Relaxed structures from a DFT study of these cases:
- an O vacancy with added N near the interface of amorphous Al2O3 on amorphous InGaZnO4
- an O vacancy near the interface of amorphous Al2O3 on amorphous InGaZnO4

They can include metastable forms and reference structures, such as a clean host or a free molecule. Learned potentials proposed many of the starting structures, and made any amorphous part.

A periodic cell (Al52Ga20In20NO157Zn20, charge +1), relaxed in r2SCAN:
270
Lattice="11 0 0 0 11 0 0 0 25.6374" pbc="T T T"
Ga 8.362 3.644 0.17
O 0.161 9.897 0.171
O 7.37 9.122 0.374
In 2.835 4.099 0.552
Zn 3.505 0.648 0.656
Zn 6.507 10.787 0.775
N 4.341 5.762 0.894
O 8.03 5.285 1.075
In 3.591 7.754 1.094
O 1.476 7.852 1.106
In 9.353 8.978 1.08
O 5.881 3.213 1.223
Ga 6.142 5.149 1.207
In 0.241 6.213 1.339
O 9.301 2.858 1.538
O 2.974 2.264 1.643
Zn 0.23 2.814 1.572
O 3.346 9.909 1.601
O 0.417 0.852 1.688
Zn 1.444 9.877 1.792
O 3.699 5.219 2.196
O 0.792 4.465 2.325
O 5.637 0.299 2.37
O 9.714 7.376 2.492
O 8.794 10.448 2.533
Ga 5.895 2.089 2.626
Zn 8.412 5.775 2.976
Ga 10.35 0.274 3.085
O 6.379 5.718 3.06
O 4.412 7.86 3.07
Zn 8.972 2.887 3.429
Ga 2.893 2.058 3.468
O 0.39 9.687 3.47
O 1.126 6.73 3.61
In 4.314 9.969 3.566
O 7.311 1.998 3.753
O 4.654 2.661 3.906
Zn 4.855 4.758 3.935
Ga 10.772 7.936 3.97
Ga 1.326 4.881 4.072
O 2.865 0.377 4.161
O 9.295 4.582 4.247
Zn 2.967 7.142 4.216
O 10.121 1.493 4.404
O 1.706 3.022 4.431
In 6.108 7.431 4.384
In 7.566 10.984 4.391
O 6.117 9.509 4.532
O 3.138 5.268 4.772
Zn 1.578 10.142 5.003
O 8.008 7.004 5.08
O 2.998 8.839 5.136
O 6.114 4.263 5.525
Ga 5.658 2.476 5.588
Zn 0.095 2.778 5.634
O 10.722 8.086 5.758
O 8.901 10.182 5.784
O 0.721 4.841 5.92
In 8.242 5.039 5.949
O 6.629 1.016 6.058
O 5.111 6.861 6.151
In 2.702 4.047 6.462
O 4.075 2.337 6.61
In 8.744 8.262 6.703
Zn 0.269 6.488 6.771
O 0.962 10.69 6.765
In 3.906 8.287 6.96
In 9.92 0.433 7.077
Zn 2.736 0.875 7.084
O 9.704 2.543 7.099
O 1.447 2.483 7.197
Zn 5.62 5.368 7.345
O 9.399 6.28 7.418
O 4.189 10.377 7.363
O 1.81 7.574 7.602
O 7.411 4.424 7.771
O 7.014 8.827 7.813
In 6.358 10.842 7.753
Ga 0.887 9.176 7.855
O 3.967 4.516 8.09
O 8.347 0.385 8.494
In 8.015 2.566 8.53
O 10.158 8.942 8.466
Ga 4.33 2.696 8.562
O 6.001 1.897 8.658
In 0.19 3.082 8.776
Zn 8.463 5.549 9.019
O 3.276 1.147 9.097
O 4.2 8.291 9.084
O 10.844 1.02 9.298
O 5.942 6.081 9.255
O 1.942 9.711 9.346
Ga 3.854 10.183 9.276
O 9.412 3.863 9.642
Zn 2.241 7.564 9.591
In 6.307 8.133 9.643
O 5.629 10.415 9.942
Zn 1.563 0.523 9.958
O 1.633 3.916 9.999
Ga 9.968 7.961 10.07
O 8.298 7.114 10.214
Ga 4.655 5.257 10.262
O 4.487 3.382 10.405
O 0.453 6.953 10.381
In 9.299 0.221 10.483
Zn 5.963 1.411 10.574
O 7.894 1.775 10.694
O 3.166 6.354 10.761
Ga 2.811 3.012 11.184
O 9.74 9.374 11.293
O 2.075 1.39 11.57
In 1.182 5.354 11.6
In 9.135 3.09 11.692
O 3.426 9.32 11.756
Ga 4.232 7.466 11.944
O 5.399 5.881 11.973
Zn 7.469 6.377 11.951
O 5.937 8.413 11.975
Zn 5.087 10.297 12.234
O 5.152 1.216 12.279
O 10.97 3.657 12.278
O 10.056 1.013 12.468
O 8.109 4.681 12.467
O 2.771 4.188 12.575
Ga 0.864 1.248 12.908
Ga 9.817 8.93 13.1
Ga 2.315 9.115 13.24
O 8.328 7.765 13.257
Zn 4.347 4.848 13.382
O 0.567 8.285 13.388
O 3.254 7.359 13.476
O 0.548 5.627 13.63
Ga 5.95 2.021 13.674
O 7.813 2.21 13.75
Ga 6.71 8.455 13.783
O 1.526 10.757 13.783
O 5.872 3.827 14.02
O 6.298 10.212 14.037
Al 0.061 3.998 14.073
Al 7.734 4.092 14.081
O 0.789 2.37 14.328
Al 0.663 7.006 14.628
O 9.544 9.991 14.578
In 9.332 1.108 14.749
O 9.424 3.819 14.851
O 7.461 5.598 15.065
O 3.116 9.259 15.057
O 5.735 7.624 15.221
O 4.129 5.705 15.305
Al 3.646 7.527 15.285
O 5.352 1.46 15.372
Al 1.93 10.475 15.511
O 10.238 7.285 15.611
Al 6.215 10.94 15.643
O 1.989 6.785 15.724
O 3.068 3.385 15.754
Al 5.816 5.724 15.82
Al 1.399 2.502 16.04
O 0.692 4.251 15.991
Al 2.471 5.048 16.03
Al 8.679 6.521 16.011
Al 9.851 9.023 16.081
O 7.855 0.336 16.203
O 2.249 0.986 16.267
O 8.192 8.27 16.321
O 0.515 9.703 16.315
Al 4.614 2.789 16.357
O 10.526 1.882 16.508
Al 9.814 3.591 16.663
O 5.741 4.135 16.77
O 5.56 9.774 16.785
Al 6.526 8.232 16.91
O 8.077 2.858 17.231
O 8.961 5.187 17.183
O 3.979 7.683 17.272
O 6.656 6.408 17.377
Al 7.29 4.389 17.593
Al 7.917 1.195 17.74
O 2.777 10.206 17.742
O 2.545 5.204 17.81
Al 4.215 9.327 17.824
O 4.302 1.974 17.881
O 1.563 2.582 18.031
Al 1.042 9.609 18.014
Al 2.667 1.069 18.097
Al 2.753 6.872 18.297
O 10.193 9.101 18.433
O 10.353 3.536 18.478
O 1.404 7.97 18.506
O 6.497 0.589 18.625
Al 10.898 1.8 18.6
Al 1.204 4.304 18.635
O 9.324 0.843 18.743
O 6.77 8.53 18.694
O 0.859 0.198 18.82
O 0.171 5.753 18.883
Al 7.25 6.825 19.125
Al 9.499 5.059 19.204
Al 10.739 7.455 19.211
O 7.506 4.775 19.317
O 8.988 6.856 19.321
Al 5.119 1.561 19.417
O 4.596 9.383 19.63
Al 9.52 10.301 19.572
Al 6.414 10.02 19.73
O 3.387 0.927 19.854
O 3.491 6.74 19.916
O 1.955 4.25 20.339
O 5.977 6.43 20.325
O 0.473 1.921 20.43
O 5.958 2.888 20.409
O 8.029 10.178 20.438
Al 0.972 0.192 20.695
Al 6.236 4.69 20.747
Al 4.877 7.804 20.69
O 5.64 0.399 20.874
O 9.833 4.682 20.923
O 0.178 7.496 20.927
O 2.116 9.765 20.857
Al 3.774 10.528 20.909
O 10.454 10.323 21.032
Al 3.008 5.496 21.077
Al 1.313 3.014 21.462
O 6.241 8.793 21.476
Al 6.657 1.76 21.677
Al 0.131 5.787 21.735
Al 1.688 8.162 21.746
O 4.441 4.664 21.809
O 3.683 8.165 22.009
O 1.867 6.304 22.142
Al 7.654 9.637 22.06
O 8.26 2.432 22.236
O 7.231 4.947 22.244
O 2.701 2.407 22.446
Al 8.941 4.273 22.429
O 0.982 0.431 22.512
O 0.538 4.019 22.652
O 3.856 10.93 22.719
Al 10.604 10.214 22.827
Al 4.149 3.28 22.905
O 7.202 0.19 22.975
O 9.898 6.008 22.977
O 9.048 9.06 22.997
O 5.539 2.134 23.053
O 0.716 8.8 23.248
Al 2.44 0.826 23.294
Al 5.412 0.189 23.595
Al 8.489 1.422 23.719
Al 6.617 5.731 23.715
Al 9.437 7.455 23.744
Al 4.19 8.251 23.651
O 9.937 0.465 24.085
O 5.352 6.961 24.147
O 5.485 9.436 24.125
O 9.375 3.814 24.206
O 7.768 7.041 24.169
Al 0.17 3.945 24.352
O 4.059 3.336 24.659
Al 6.603 8.213 24.725
O 2.863 8.316 24.739
O 6.528 4.399 24.815
O 2.107 0.462 24.945
Al 1.05 8.467 25.01
O 7.551 2.003 25.099
Al 5.785 2.693 25.061
O 0.523 2.494 25.25
O 5.235 0.857 25.264
O 1.108 5.093 25.346
O 10.327 7.569 25.288
Al 0.361 0.712 25.415

A periodic cell (Al52Ga20In20NO157Zn20, charge +4, net moment 1 μB), relaxed in r2SCAN:
270
Lattice="11 0 0 0 11 0 0 0 25.6374" pbc="T T T"
In 2.363 3.634 0.217
Ga 8.502 3.557 0.16
O 0.23 10.021 0.177
O 7.425 9.088 0.341
Zn 3.552 0.674 0.664
Zn 6.457 10.668 0.789
N 4.455 5.814 0.906
O 1.5 7.959 1.132
In 3.586 7.97 1.059
In 9.39 9.037 1.087
Ga 6.392 5.002 1.238
O 8.258 5.173 1.182
O 5.915 3.164 1.257
In 0.282 6.288 1.327
O 3.578 5.17 1.51
O 9.174 2.614 1.589
O 0.434 0.943 1.743
O 3.057 2.263 1.667
Zn 0.049 2.875 1.671
O 3.362 10.011 1.651
Zn 1.442 10.013 1.805
O 0.804 4.492 2.253
O 5.757 0.214 2.46
O 9.744 7.404 2.511
O 8.815 10.468 2.532
Ga 5.907 2.033 2.645
O 6.352 5.61 3.029
O 4.428 7.801 2.951
Ga 10.355 0.294 3.122
Zn 8.534 5.817 3.109
Ga 2.891 2.048 3.479
Zn 8.918 2.837 3.498
O 0.42 9.724 3.48
O 1.17 6.734 3.557
In 4.315 9.945 3.62
O 7.27 1.987 3.843
O 4.668 2.643 3.912
Ga 1.342 4.879 4.003
Ga 10.83 7.964 3.952
Zn 5.026 4.659 4.121
O 2.895 0.382 4.207
Zn 3.004 7.11 4.18
O 9.405 4.492 4.29
In 7.502 10.885 4.3
O 1.662 3.022 4.372
In 6.121 7.346 4.383
O 10.113 1.434 4.524
O 6.09 9.383 4.544
O 3.226 5.199 4.553
O 8.024 6.852 5.032
Zn 1.608 10.127 5.026
O 3.031 8.798 5.082
Ga 5.684 2.362 5.596
Zn 0.104 2.89 5.627
O 6.214 4.152 5.62
O 10.733 8.069 5.733
O 8.864 10.09 5.67
O 0.846 4.922 5.872
O 6.571 0.85 6
In 8.379 4.923 6.03
O 5.063 6.766 6.115
In 2.755 4.054 6.398
O 4.075 2.314 6.582
In 8.768 8.218 6.681
O 0.92 10.722 6.735
In 9.852 0.526 6.777
Zn 0.34 6.526 6.782
O 9.663 2.663 7.033
In 3.913 8.257 6.95
Zn 2.703 0.888 7.074
O 1.448 2.533 7.158
O 4.156 10.34 7.336
Zn 5.678 5.346 7.382
O 9.471 6.239 7.413
O 1.822 7.648 7.592
In 6.389 10.781 7.744
O 7.437 4.462 7.848
O 7.019 8.751 7.787
Ga 0.859 9.247 7.875
O 3.992 4.503 8.035
O 8.412 0.405 8.35
O 10.14 8.905 8.44
Ga 4.346 2.684 8.539
O 6.014 1.877 8.614
In 8.03 2.557 8.551
In 0.213 3.076 8.768
O 3.28 1.142 9.077
Zn 8.567 5.53 9.059
O 4.18 8.277 9.092
Ga 3.848 10.188 9.242
O 10.901 1.049 9.281
O 5.895 6.09 9.261
O 1.932 9.724 9.363
Zn 2.246 7.588 9.586
O 9.445 3.834 9.665
In 6.317 8.134 9.662
O 5.655 10.381 9.856
Zn 1.583 0.535 9.999
O 1.647 3.921 9.999
Ga 9.97 7.944 10.042
O 8.303 7.088 10.211
Ga 4.635 5.248 10.277
O 0.462 6.934 10.324
In 9.349 0.193 10.362
O 4.483 3.383 10.377
Zn 5.988 1.335 10.539
O 7.909 1.716 10.628
O 3.15 6.359 10.764
Ga 2.821 3.005 11.163
O 9.73 9.364 11.234
O 2.117 1.393 11.611
In 1.13 5.342 11.567
In 9.133 3 11.713
O 3.415 9.333 11.767
Ga 4.219 7.484 11.944
O 5.39 5.866 11.978
Zn 7.522 6.368 11.97
O 5.92 8.41 11.962
O 5.165 1.204 12.242
O 10.986 3.61 12.278
Zn 5.032 10.299 12.333
O 10.057 0.995 12.378
O 8.13 4.651 12.442
O 2.797 4.228 12.544
Ga 0.839 1.23 12.895
Ga 9.805 8.96 13.039
O 8.314 7.787 13.235
Ga 2.289 9.118 13.243
O 0.546 8.28 13.329
Zn 4.35 4.876 13.405
O 3.25 7.356 13.473
O 0.506 5.608 13.58
Ga 5.943 2.01 13.652
O 7.809 2.2 13.703
Ga 6.693 8.452 13.784
O 1.48 10.743 13.792
O 5.864 3.823 13.983
Al 0.029 3.982 14.08
Al 7.72 4.09 14.065
O 6.245 10.201 14.057
O 0.671 2.3 14.358
O 9.529 10.036 14.506
Al 0.637 6.995 14.563
In 9.34 1.156 14.761
O 9.389 3.793 14.844
O 7.43 5.606 15.036
O 3.059 9.247 15.069
O 5.717 7.628 15.231
O 4.102 5.696 15.315
Al 3.601 7.519 15.291
O 5.335 1.475 15.357
O 10.203 7.295 15.52
Al 1.861 10.453 15.53
O 1.943 6.769 15.677
Al 6.193 10.954 15.658
O 3.021 3.384 15.761
Al 5.794 5.732 15.828
O 0.646 4.246 15.936
Al 2.401 5.046 16.036
Al 8.664 6.529 15.968
Al 9.816 9.026 15.958
Al 1.359 2.489 16.067
O 7.847 0.359 16.193
O 2.195 0.958 16.291
O 8.181 8.287 16.293
Al 4.58 2.791 16.36
O 0.438 9.693 16.357
O 10.5 1.915 16.588
Al 9.811 3.644 16.671
O 5.73 4.133 16.764
O 5.538 9.785 16.816
Al 6.519 8.239 16.898
O 8.968 5.226 17.149
O 8.093 2.897 17.23
O 3.929 7.674 17.26
O 6.649 6.41 17.378
Al 7.293 4.418 17.58
Al 7.928 1.237 17.722
O 2.379 5.244 17.816
Al 4.179 9.308 17.834
O 2.721 10.157 17.794
O 4.247 1.958 17.87
O 1.538 2.592 18.036
Al 2.608 1.04 18.117
Al 0.966 9.583 18.071
Al 2.735 6.876 18.325
O 10.367 3.632 18.521
O 1.319 7.893 18.529
O 6.483 0.652 18.591
Al 10.871 1.826 18.593
O 10.197 9.126 18.607
O 6.792 8.541 18.68
O 0.834 0.224 18.83
O 9.281 0.887 18.797
Al 1.231 4.263 18.786
Al 7.261 6.832 19.11
O 7.493 4.751 19.324
O 9.009 6.81 19.29
Al 5.059 1.581 19.403
Al 9.451 5.022 19.37
Al 10.702 7.492 19.354
O 0.248 5.677 19.539
Al 6.414 10.105 19.588
Al 9.477 10.349 19.644
O 4.646 9.367 19.657
O 3.372 0.903 19.871
O 3.584 6.731 19.878
O 2.212 4.106 20.314
O 0.485 1.981 20.427
O 5.891 2.884 20.422
O 6.042 6.449 20.356
O 7.955 10.095 20.446
Al 0.945 0.24 20.703
Al 6.178 4.694 20.752
Al 4.92 7.799 20.752
O 2.067 9.781 20.85
O 5.638 0.368 20.852
Al 3.754 10.486 20.919
Al 3.052 5.497 21.028
O 9.578 4.749 21.13
O 0.013 7.679 21.075
O 10.379 10.483 21.107
Al 1.427 2.994 21.461
Al 0.121 5.82 21.585
Al 6.562 1.72 21.654
O 4.473 4.715 21.831
Al 1.64 8.203 21.766
O 6.22 8.638 21.8
O 1.864 6.365 21.954
O 3.66 8.215 22.007
Al 7.646 9.574 22.078
O 8.208 2.256 22.195
O 7.107 4.796 22.316
Al 8.707 3.974 22.402
O 1.011 0.479 22.527
O 2.776 2.404 22.481
O 0.632 4.081 22.524
O 3.876 10.9 22.748
Al 4.193 3.32 22.907
Al 10.623 10.276 22.863
O 7.159 0.092 23.046
O 9.078 9.094 23.034
O 5.545 2.131 23.09
O 10.402 6.105 23.23
Al 2.479 0.839 23.289
O 0.76 8.89 23.301
Al 4.243 8.271 23.629
Al 5.404 0.158 23.664
Al 8.418 1.282 23.713
Al 6.641 5.739 23.737
Al 9.555 7.5 23.749
O 9.954 0.529 24.122
O 9.314 3.929 24.119
Al 0.02 4.552 24.079
O 7.862 7.011 24.089
O 5.41 6.985 24.16
O 5.432 9.455 24.316
Al 6.692 8.233 24.624
O 4.085 3.431 24.672
O 2.904 8.313 24.747
O 2.13 0.694 24.973
O 7.561 2.071 25.025
O 6.528 4.496 24.96
Al 1.063 8.548 25.039
Al 5.793 2.713 25.091
O 5.269 0.886 25.32
O 0.477 2.72 25.297
O 1.112 5.27 25.282
Al 0.359 0.862 25.425
O 10.341 7.685 25.351

A periodic cell (Al52Ga20In20NO157Zn20, charge -1), relaxed in r2SCAN:
270
Lattice="11 0 0 0 11 0 0 0 25.6374" pbc="T T T"
N 5.438 6.983 0.158
Ga 8.275 3.757 0.255
O 7.541 9.458 0.291
O 0.27 9.913 0.26
In 2.569 3.929 0.512
Zn 6.9 0.25 0.659
Zn 3.552 0.524 0.656
Ga 5.622 5.325 1.037
O 8.93 5.349 1.02
In 3.571 7.453 1.052
O 1.399 7.7 1.119
In 9.401 9.091 1.065
O 5.898 3.292 1.166
In 10.927 6.141 1.155
O 3.087 2.18 1.633
O 9.052 2.698 1.598
Zn 10.954 2.897 1.633
O 3.779 5.256 1.569
O 3.329 9.826 1.597
O 0.384 0.981 1.744
Zn 1.466 9.61 1.847
O 0.854 4.481 2.21
O 5.817 0.318 2.35
O 9.631 7.53 2.534
O 8.794 10.596 2.491
Ga 5.8 2.152 2.551
O 6.38 5.641 2.835
Zn 8.403 5.793 2.878
Ga 10.366 0.306 3.099
O 4.31 7.719 3.077
Ga 2.841 2.03 3.431
Zn 8.848 2.899 3.499
O 0.392 9.725 3.499
In 4.268 9.895 3.473
O 1.046 6.739 3.718
O 7.149 2.118 3.821
O 4.587 2.711 3.866
Zn 4.911 4.734 3.85
Ga 1.325 4.893 3.976
Ga 10.709 7.979 3.981
In 7.365 10.948 4.138
O 2.905 0.375 4.174
O 9.3 4.595 4.231
Zn 2.871 7.146 4.249
In 6.023 7.342 4.312
O 1.644 3.022 4.366
O 10.101 1.488 4.488
O 6.012 9.418 4.47
O 3.179 5.223 4.594
O 7.909 6.956 5.048
Zn 1.594 10.197 5.035
O 2.952 8.848 5.128
Ga 5.717 2.477 5.477
O 6.131 4.295 5.48
O 8.748 10.086 5.496
Zn 0.129 2.955 5.665
O 10.638 8.138 5.782
O 0.82 4.91 5.899
In 8.233 5.034 5.94
O 6.589 0.945 5.952
O 5.049 6.861 6.146
In 2.788 4.064 6.378
In 9.762 0.561 6.493
O 4.149 2.355 6.582
In 8.655 8.265 6.622
Zn 0.265 6.54 6.738
O 0.814 10.757 6.728
In 3.853 8.312 6.942
O 9.729 2.634 7.039
Zn 2.745 0.952 7.086
O 1.496 2.534 7.177
O 4.131 10.418 7.31
Zn 5.625 5.406 7.359
O 9.386 6.312 7.398
O 1.725 7.692 7.617
In 6.337 10.851 7.668
O 7.405 4.432 7.771
O 7.027 8.845 7.825
Ga 0.798 9.306 7.897
O 3.981 4.526 8.038
O 8.422 0.427 8.151
In 8.075 2.565 8.51
Ga 4.399 2.731 8.555
O 10.1 9.053 8.623
O 6.064 1.894 8.661
In 0.238 3.053 8.8
Zn 8.509 5.519 9.019
O 3.309 1.188 9.118
O 4.175 8.345 9.052
Ga 3.858 10.242 9.219
O 5.92 6.12 9.261
O 1.937 9.78 9.349
O 10.932 1.122 9.546
O 9.424 3.816 9.642
Zn 2.246 7.615 9.587
In 6.286 8.158 9.668
O 5.671 10.412 9.82
O 1.694 3.892 10.008
In 9.342 10.927 9.995
Zn 1.631 0.531 10.129
Ga 9.978 7.898 10.134
O 8.31 7.068 10.227
Ga 4.691 5.291 10.338
O 4.535 3.425 10.382
O 0.484 6.924 10.375
Zn 6.1 1.283 10.569
O 8.058 1.508 10.596
O 3.201 6.418 10.763
Ga 2.881 3.002 11.199
O 9.768 9.37 11.301
In 1.215 5.329 11.596
O 2.184 1.392 11.717
In 9.203 2.837 11.728
O 3.385 9.36 11.842
O 5.901 8.489 11.947
O 5.444 5.929 12.01
Zn 7.533 6.272 11.972
Ga 4.229 7.512 11.978
O 10.974 3.671 12.24
O 5.213 1.234 12.251
O 8.136 4.529 12.391
Zn 5.004 10.334 12.387
O 2.854 4.245 12.528
O 10.141 1.074 12.786
Ga 0.966 1.252 13.083
Ga 9.814 8.934 13.102
O 8.311 7.754 13.2
Zn 4.353 4.914 13.45
O 0.565 8.269 13.418
Ga 2.306 9.117 13.351
O 3.288 7.338 13.519
O 0.596 5.606 13.637
Ga 5.926 2.048 13.703
O 7.785 2.179 13.765
Ga 6.701 8.437 13.765
O 5.885 3.855 14.015
Al 0.081 3.982 14.025
O 1.554 10.746 13.958
Al 7.773 4.055 14.053
O 6.258 10.194 14.051
O 1.051 2.543 14.345
O 9.516 9.933 14.593
Al 0.669 6.971 14.652
In 9.314 1.07 14.8
O 9.474 3.784 14.827
O 7.495 5.575 15.025
O 3.146 9.222 15.113
O 5.762 7.602 15.215
Al 3.672 7.501 15.349
O 5.326 1.453 15.391
O 4.157 5.696 15.374
O 10.22 7.222 15.604
O 1.999 6.771 15.739
Al 1.99 10.422 15.714
Al 6.192 10.925 15.663
Al 5.862 5.669 15.832
O 3.101 3.419 15.885
Al 1.443 2.529 16.105
Al 2.482 5.069 16.147
Al 8.653 6.485 16.064
Al 9.858 8.963 16.051
O 7.836 0.289 16.213
O 0.698 4.272 16.155
O 2.279 1.006 16.332
O 8.211 8.249 16.351
O 0.489 9.635 16.402
O 10.574 1.868 16.465
Al 4.609 2.743 16.464
Al 9.863 3.573 16.664
O 5.777 4.082 16.792
O 5.54 9.744 16.772
Al 6.531 8.224 16.926
O 8.107 2.767 17.2
O 8.947 5.12 17.176
O 4.005 7.655 17.333
O 6.696 6.386 17.352
Al 7.327 4.272 17.622
O 2.735 10.134 17.668
Al 7.897 1.124 17.777
O 2.57 5.24 17.922
Al 4.225 9.32 17.873
O 4.297 1.911 17.976
O 1.559 2.58 18.09
Al 1.017 9.544 18.125
Al 2.639 1.035 18.188
O 10.316 3.492 18.508
Al 2.849 6.883 18.469
Al 10.892 1.778 18.634
Al 1.169 4.309 18.64
O 1.432 7.909 18.617
O 10.232 9.062 18.602
O 6.489 0.521 18.651
O 9.337 0.78 18.734
O 6.783 8.507 18.692
O 0.89 0.205 18.819
O 0.114 5.725 18.89
Al 7.223 6.811 19.128
Al 9.463 5.015 19.246
O 7.533 4.657 19.326
O 8.954 6.81 19.339
Al 10.72 7.406 19.299
Al 5.112 1.443 19.517
O 4.578 9.439 19.599
Al 9.475 10.278 19.654
Al 6.359 9.917 19.819
O 3.334 0.828 19.945
O 3.535 6.727 20.104
O 6.019 6.317 20.315
O 0.433 1.912 20.45
O 6.001 2.78 20.443
O 1.859 4.248 20.37
O 7.994 10.156 20.505
Al 0.967 0.2 20.709
Al 6.216 4.575 20.761
O 1.978 9.714 20.793
O 5.641 0.342 20.934
O 9.787 4.697 20.981
O 0.113 7.435 21.031
Al 3.707 10.299 20.984
Al 2.954 5.427 21.122
O 10.421 10.397 21.089
Al 4.983 7.497 21.189
Al 1.281 2.989 21.485
O 6.258 8.753 21.464
O 4.384 4.496 21.642
Al 6.636 1.657 21.78
Al 1.66 8.172 21.787
Al 0.081 5.761 21.854
O 3.61 8.475 22.029
Al 7.62 9.629 22.147
O 8.266 2.364 22.238
O 1.863 6.298 22.209
O 7.178 4.869 22.298
Al 8.851 4.212 22.423
O 0.999 0.453 22.525
O 2.662 2.444 22.518
O 0.482 3.995 22.663
O 3.865 10.973 22.759
Al 4.142 3.295 22.899
O 5.104 6.699 22.936
Al 10.605 10.244 22.867
O 7.1 0.144 23.044
O 9.078 9.082 23.002
O 5.588 2.288 23.119
O 9.805 5.927 23.128
Al 2.456 0.84 23.307
O 0.744 8.862 23.274
Al 6.486 5.837 23.674
Al 4.171 8.043 23.676
Al 5.381 10.974 23.695
Al 8.658 1.657 23.839
Al 9.278 7.46 23.761
O 7.568 7.198 24.132
O 10.002 0.525 24.19
O 9.323 3.519 24.195
O 5.41 9.25 24.207
Al 0.097 3.933 24.343
O 4.078 3.541 24.66
O 2.795 8.07 24.724
O 6.661 4.516 24.925
O 2.13 0.526 24.968
Al 5.753 2.72 24.999
Al 1.034 8.404 25.004
O 5.196 0.87 25.246
O 7.507 1.942 25.181
O 1.002 5.143 25.235
O 10.256 7.672 25.238
Al 6.538 8.246 25.172
O 0.595 2.58 25.358
Al 0.431 0.745 25.511
